Relaxed structures from a DFT study of interstitial F in amorphous In-Zn oxide (In:Zn = 2:1)

They can include metastable forms and reference structures, such as a clean host or a free molecule. Learned potentials proposed many of the starting structures, and made any amorphous part.

A periodic cell (FIn48O96Zn24, charge -1), relaxed in r2SCAN:
169
Lattice="13.0295 0 0 0 13.0295 0 0 0 13.0295" pbc="T T T"
In 8.969 6.297 0.128
O 0.415 11.826 0.081
O 0.202 2.264 0.231
O 10.98 5.351 0.307
O 9.379 2.733 0.418
O 6.821 6.255 0.545
O 0.411 6.728 0.589
In 2.215 2.283 0.678
Zn 1.753 5.308 0.766
O 10.129 7.917 0.801
O 3.249 6.622 0.922
O 7.976 9.652 0.937
O 4.308 1.965 0.985
Zn 2.112 11.894 1.04
In 8.011 1.313 1.134
O 5.271 10.215 1.125
In 12.338 10.382 1.073
Zn 4.826 0.068 1.308
In 12.549 0.546 1.32
In 6.417 8.291 1.264
F 10.267 10.688 1.272
In 1.772 8.271 1.409
In 7.002 4.4 1.543
O 6.791 12.578 1.644
In 10.745 3.742 1.652
In 11.703 6.843 1.78
O 1.653 0.616 1.884
O 2.344 3.975 1.987
O 8.923 5.085 2.158
O 2.259 10.292 2.231
O 12.799 8.763 2.276
O 6.739 2.441 2.436
Zn 9.275 9.062 2.417
O 11.513 1.983 2.492
Zn 4.709 2.861 2.641
O 12.295 11.861 2.597
In 3.924 6.35 2.847
O 5.38 4.762 2.875
O 11.89 5.016 2.901
O 7.809 7.865 3.022
O 5.045 8.121 3.047
In 4.373 10.367 2.971
O 4.24 12.495 3.025
O 8.889 0.54 3.071
O 2.098 7.327 3.347
O 10.539 7.714 3.435
In 7.642 11.806 3.463
Zn 2.667 0.452 3.571
Zn 10.768 11.72 3.662
Zn 2.272 3.806 3.892
In 9.008 6.284 3.921
O 3.402 2.252 3.967
O 9.293 10.547 3.968
Zn 1.553 10.836 4.016
In 10.461 1.653 4.226
O 6.203 10.459 4.23
In 7.309 1.831 4.373
In 12.206 8.594 4.364
O 8.922 3.046 4.569
In 6.498 8.342 4.631
O 3.571 5.402 4.725
O 1.479 12.596 4.834
In 12.13 4.721 4.93
O 3.516 10.556 4.886
In 5.583 4.934 5.095
O 7.167 6.255 5.097
O 11.204 12.956 5.106
In 1.758 6.467 5.218
O 6.999 12.966 5.17
O 12.724 6.766 5.29
O 0.762 9.585 5.272
O 5.856 2.92 5.426
O 1.215 4.36 5.405
Zn 5.219 11.767 5.515
O 11.459 2.914 5.633
O 10.202 5.609 5.576
Zn 12.997 0.461 5.664
Zn 4.172 1.926 5.683
Zn 9.305 9.799 5.922
O 11.122 9.14 6.114
O 4.118 0.131 6.286
O 7.796 8.588 6.284
In 3.063 9.197 6.294
In 9.576 3.679 6.485
O 4.983 8.337 6.639
Zn 2.411 12.36 6.581
O 1.065 1.64 6.768
In 11.279 7.012 7.029
O 2.336 7.373 7.009
O 9.368 1.052 7.14
Zn 10.662 12.584 7.077
O 7.739 4.299 7.16
O 5.445 5.471 7.203
In 1.908 3.531 7.327
In 7.554 6.375 7.308
In 12.914 10.115 7.26
O 9.187 11.235 7.273
In 7.621 12.818 7.272
Zn 6.45 9.479 7.379
O 2.041 10.582 7.427
O 5.912 11.355 7.418
O 12.579 12.227 7.362
O 3.877 2.75 7.485
O 12.692 5.403 7.74
In 5.984 3.385 7.767
O 6.372 1.332 7.98
O 9.457 6.847 8.013
In 4.123 6.746 8.112
O 12.656 8.207 8.137
Zn 4.378 0.815 8.184
O 10.168 3.74 8.438
Zn 0.996 6.652 8.521
In 0.608 0.772 8.63
O 2.64 5.242 8.645
O 2.58 12.993 8.724
Zn 9.958 1.815 8.796
In 12.106 3.866 9.001
O 7.106 9.602 9.198
O 11.868 1.665 9.318
O 1.125 3.073 9.278
Zn 2.114 10.92 9.313
In 9.072 10.703 9.403
O 6.973 6.517 9.546
O 7.694 12.436 9.462
In 5.729 11.396 9.605
O 0.282 10.431 9.693
O 4.208 7.885 9.837
O 6.148 3.245 9.869
O 10.69 12.081 9.896
O 10.138 9.028 10.02
O 5.022 0.356 10.123
In 9.316 6.927 10.052
In 6.932 1.326 10.208
In 12.283 8.591 10.249
O 0.972 7.23 10.409
O 3.63 10.979 10.392
O 9.01 1.901 10.483
In 2.627 4.111 10.473
O 11.316 6.739 10.687
In 6.356 8.308 10.659
O 0.854 0.283 10.761
Zn 2.598 8.039 10.911
In 3.074 0.148 10.955
In 6.689 4.868 10.985
O 11.636 3.779 11.093
In 12.414 11.707 11.16
In 9.517 0.03 11.371
In 12.535 1.876 11.379
O 4.465 4.875 11.443
O 8.76 5.139 11.354
O 6.012 10.505 11.475
O 3.114 2.271 11.594
Zn 9.674 3.43 11.574
O 8.277 7.847 11.679
O 8.837 11.082 11.686
In 12.564 5.633 11.867
O 1.373 4.641 12.012
O 11.818 9.781 12.117
O 7.565 0.422 12.274
Zn 4.833 2.933 12.33
In 9.697 9.332 12.318
O 11.336 0.356 12.376
O 5.249 8.127 12.425
In 4.117 10.184 12.378
Zn 4.512 6.402 12.534
O 2.367 9.06 12.539
O 6.604 3.503 12.702
O 3.618 12.309 12.881
In 7.153 11.321 12.994

A periodic cell (FIn48O96Zn24, charge -1), relaxed in HSE06:
169
Lattice="13.0295 0 0 0 13.0295 0 0 0 13.0295" pbc="T T T"
In 8.967 6.306 0.106
O 0.41 11.816 0.074
O 0.245 2.244 0.195
O 10.955 5.351 0.31
O 9.347 2.753 0.453
O 6.89 6.271 0.603
O 0.394 6.73 0.593
In 2.233 2.258 0.697
Zn 1.732 5.3 0.761
O 10.12 7.913 0.78
O 3.24 6.604 0.919
O 7.958 9.628 0.914
O 4.323 1.957 0.987
Zn 2.096 11.88 1.044
O 5.254 10.179 1.141
In 12.306 10.415 1.079
In 8.074 1.263 1.183
Zn 4.828 0.047 1.312
In 12.545 0.582 1.302
In 6.416 8.28 1.264
F 10.23 10.671 1.271
In 1.756 8.269 1.41
In 7.029 4.388 1.545
In 10.705 3.779 1.681
O 6.802 12.553 1.657
In 11.692 6.863 1.764
O 1.649 0.609 1.886
O 2.317 3.956 1.975
O 8.924 5.066 2.211
O 2.265 10.277 2.241
O 12.79 8.792 2.262
Zn 9.265 9.077 2.406
O 11.506 2.031 2.48
O 6.794 2.412 2.454
O 12.19 11.94 2.527
Zn 4.742 2.847 2.641
In 3.939 6.346 2.826
O 5.396 4.746 2.863
O 11.886 5.049 2.894
O 7.819 7.884 3.043
In 4.367 10.344 2.978
O 4.236 12.463 3.025
O 8.995 0.437 3.052
O 5.067 8.095 3.06
O 2.108 7.31 3.326
O 10.544 7.719 3.411
In 7.606 11.792 3.475
Zn 10.608 11.889 3.54
Zn 2.675 0.445 3.565
Zn 2.292 3.806 3.889
In 9.006 6.314 3.917
O 3.418 2.247 3.964
O 9.258 10.56 3.959
Zn 1.603 10.787 4.056
In 10.52 1.696 4.242
O 6.183 10.45 4.249
In 7.312 1.836 4.408
In 12.184 8.591 4.357
O 8.939 2.99 4.606
In 6.516 8.344 4.629
O 3.585 5.411 4.695
O 1.51 12.568 4.834
In 12.145 4.77 4.912
O 3.524 10.482 4.9
In 5.581 4.944 5.09
O 7.157 6.26 5.099
O 11.208 12.983 5.091
In 1.776 6.481 5.202
O 7.013 12.974 5.164
O 12.745 6.779 5.29
O 0.7 9.598 5.268
O 5.861 2.936 5.418
O 1.235 4.377 5.415
Zn 5.218 11.749 5.531
O 11.466 2.989 5.626
O 10.2 5.643 5.558
Zn 13.016 0.394 5.656
Zn 4.191 1.917 5.679
Zn 9.297 9.803 5.902
O 11.091 9.095 6.103
O 4.128 0.121 6.286
O 7.782 8.585 6.287
In 3.127 9.195 6.38
In 9.592 3.737 6.476
Zn 2.416 12.368 6.597
O 4.994 8.322 6.728
O 1.062 1.617 6.771
In 11.262 7.036 7.032
O 2.353 7.365 6.992
Zn 10.651 12.562 7.035
O 7.741 4.306 7.139
O 9.36 1.01 7.165
O 5.439 5.457 7.202
In 12.918 10.105 7.232
In 1.92 3.507 7.317
In 7.539 6.369 7.311
O 9.175 11.215 7.286
In 7.622 12.805 7.285
Zn 6.47 9.479 7.41
O 2.042 10.573 7.429
O 5.921 11.357 7.439
O 12.574 12.199 7.356
O 3.887 2.747 7.473
In 5.999 3.381 7.758
O 12.637 5.439 7.774
O 6.38 1.331 7.971
O 9.444 6.821 8.018
In 4.119 6.714 8.137
O 12.633 8.24 8.132
Zn 4.386 0.817 8.184
O 10.178 3.714 8.417
Zn 0.98 6.664 8.504
In 0.601 0.766 8.627
O 2.631 5.225 8.636
O 2.577 12.998 8.726
Zn 9.964 1.804 8.796
In 12.101 3.864 8.994
O 7.098 9.616 9.235
O 11.882 1.667 9.318
O 1.116 3.085 9.252
Zn 2.106 10.947 9.316
In 9.081 10.712 9.414
O 6.952 6.511 9.542
O 7.687 12.434 9.473
In 5.735 11.398 9.631
O 0.291 10.437 9.727
O 4.201 7.859 9.848
O 6.191 3.241 9.85
O 10.692 12.077 9.926
In 9.329 6.926 10.046
O 10.139 9.032 10.003
O 5.031 0.363 10.129
In 6.947 1.321 10.187
In 12.28 8.61 10.244
O 0.964 7.277 10.371
O 3.636 10.987 10.395
O 9.009 1.883 10.49
In 2.599 4.113 10.467
O 0.859 0.283 10.747
O 11.31 6.772 10.725
In 6.358 8.295 10.657
Zn 2.577 8.073 10.898
In 3.082 0.152 10.959
In 6.686 4.867 10.965
O 11.634 3.773 11.084
In 12.421 11.708 11.169
O 8.753 5.14 11.342
In 9.528 0.023 11.384
In 12.539 1.872 11.365
O 4.447 4.879 11.401
O 6.005 10.525 11.503
O 3.101 2.276 11.598
Zn 9.658 3.421 11.591
O 8.287 7.84 11.647
O 8.845 11.072 11.684
In 12.53 5.628 11.876
O 1.352 4.692 11.98
O 11.801 9.796 12.125
O 7.617 0.408 12.321
Zn 4.814 2.96 12.335
In 9.7 9.318 12.294
O 11.34 0.381 12.373
O 5.277 8.1 12.418
In 4.126 10.19 12.389
Zn 4.451 6.414 12.488
O 2.403 9.048 12.56
O 6.571 3.57 12.701
O 3.608 12.305 12.881
In 7.181 11.313 12.997
